Relaxed point defects in Ga2TeSe (Pmma)

Each is one defect in a periodic cell, named by the atoms that it adds and removes. Nearby atoms may have rearranged, and its site needn't be the most stable one. Unless it was free, the lattice is the bulk crystal's, which may come from another functional.

Se in place of one Ga atom (Ga31Se17Te16, charge -5), loosely relaxed in r2SCAN+rVV10:
64
Lattice="0 7.8442 -6.7574 0 -7.8442 -6.7574 -16.6655 0 0" pbc="T T T"
Te -6.563 0.26 -11.365
Ga -10.782 -0.155 -11.162
Te -1.24 -0.299 -11.135
Se -12.951 -0.653 -10.751
Ga -2.87 -0.11 -9.057
Ga -5.314 0.031 -9.069
Ga -3.011 3.866 -9.079
Ga -5.446 3.987 -9.064
Ga -2.961 -4.106 -8.98
Ga -5.393 -3.99 -9.024
Te -14.868 -3.791 -8.986
Te -14.874 3.922 -9.005
Te -10.101 -3.873 -8.941
Te -10.185 3.914 -8.901
Te -9.636 0.039 -8.771
Te -15.537 0.092 -8.509
Se -6.662 -5.872 -8.066
Se -1.689 -5.995 -8.045
Se -6.428 -1.974 -7.978
Se -1.892 5.838 -7.985
Se -1.958 -2.124 -7.868
Ga -13.74 -1.644 -7.936
Se -1.925 1.938 -7.93
Se -6.428 1.973 -7.931
Se -6.413 5.958 -7.871
Ga -11.313 -1.783 -7.795
Ga -11.384 1.803 -7.789
Ga -11.359 -5.882 -7.716
Ga -13.784 -5.815 -7.668
Ga -13.842 1.836 -7.735
Ga -13.81 5.905 -7.606
Ga -11.361 5.932 -7.613
Ga -5.24 -5.292 -5.946
Ga -2.966 -6.437 -5.813
Se -15.34 5.515 -5.842
Ga -3.077 -2.29 -5.68
Ga -5.494 -2.052 -5.676
Ga -2.971 1.833 -5.716
Ga -5.371 2.002 -5.719
Se -9.82 5.773 -5.673
Ga -2.827 5.894 -5.677
Ga -5.254 6.102 -5.686
Se -10.084 -5.892 -5.587
Se -14.989 -5.793 -5.644
Se -10.191 -1.975 -5.556
Se -14.758 -1.947 -5.562
Se -10.221 1.937 -5.575
Se -14.658 2.031 -5.431
Te -1.672 -4.199 -4.567
Ga -13.786 -4.008 -4.637
Ga -11.356 -3.977 -4.555
Te -1.704 -0.21 -4.633
Te -6.725 0.076 -4.58
Ga -11.281 4.031 -4.6
Te -6.617 4.049 -4.618
Ga -13.699 4.328 -4.583
Ga -13.719 -0.015 -4.507
Ga -11.302 -0.023 -4.477
Te -1.656 3.752 -4.547
Te -7.06 -3.711 -4.373
Ga -2.945 -0.013 -2.292
Ga -5.395 0.08 -2.253
Te -14.97 0.032 -2.179
Te -10.021 0 -2.148

Se in place of one Ga atom (Ga31Se17Te16, charge -2, atomic moments summing to 0.6 μB), loosely relaxed in r2SCAN+rVV10:
64
Lattice="0 7.8442 -6.7574 0 -7.8442 -6.7574 -16.6655 0 0" pbc="T T T"
Te -6.643 -0.011 -11.341
Te -1.615 -0.014 -11.346
Ga -10.802 -0.046 -11.107
Se -13.003 -0.691 -11.023
Ga -2.943 -3.952 -9.019
Te -14.921 -3.891 -8.966
Ga -5.376 -3.947 -9.014
Te -15.116 0.037 -8.968
Ga -5.361 -0.008 -9.007
Ga -2.923 -0.011 -9.03
Te -14.915 3.918 -8.99
Ga -5.361 3.928 -9.03
Ga -2.924 3.918 -9.045
Te -10.134 -3.907 -8.924
Te -10.107 3.952 -8.907
Te -9.711 0.024 -8.714
Se -1.816 -5.904 -7.96
Se -1.83 -1.978 -7.954
Se -6.466 1.969 -7.951
Se -1.819 1.953 -7.959
Se -6.485 5.878 -7.952
Se -1.825 5.879 -7.967
Se -6.5 -5.9 -7.944
Se -6.47 -1.978 -7.942
Ga -13.759 -1.831 -7.795
Ga -13.736 1.887 -7.784
Ga -11.387 -5.887 -7.65
Ga -11.321 -1.856 -7.741
Ga -11.295 1.909 -7.716
Ga -13.814 -5.868 -7.597
Ga -13.834 5.878 -7.562
Ga -11.381 5.907 -7.595
Ga -5.351 -5.868 -5.756
Ga -2.922 -5.884 -5.755
Ga -2.939 1.941 -5.76
Se -15.363 5.497 -5.772
Ga -5.348 5.848 -5.757
Ga -2.92 5.852 -5.754
Ga -5.364 -1.976 -5.736
Ga -2.936 -1.986 -5.748
Ga -5.363 1.948 -5.745
Se -15.07 -5.767 -5.6
Se -14.835 -1.938 -5.555
Se -14.807 1.882 -5.563
Se -9.92 5.792 -5.59
Se -10.061 -5.842 -5.546
Se -10.184 -1.965 -5.52
Se -10.202 1.964 -5.504
Ga -13.804 -4.011 -4.62
Te -6.707 -3.929 -4.57
Te -1.587 -3.928 -4.579
Te -6.705 -0.012 -4.578
Te -1.61 -0.018 -4.591
Te -6.694 3.902 -4.569
Te -1.621 3.883 -4.557
Ga -13.837 4.043 -4.627
Ga -11.36 -3.943 -4.513
Ga -13.729 -0.03 -4.487
Ga -11.305 -0.007 -4.459
Ga -11.381 4.028 -4.544
Ga -5.376 -0.006 -2.27
Ga -2.936 -0.01 -2.281
Te -14.988 0.003 -2.151
Te -10.068 0.005 -2.106
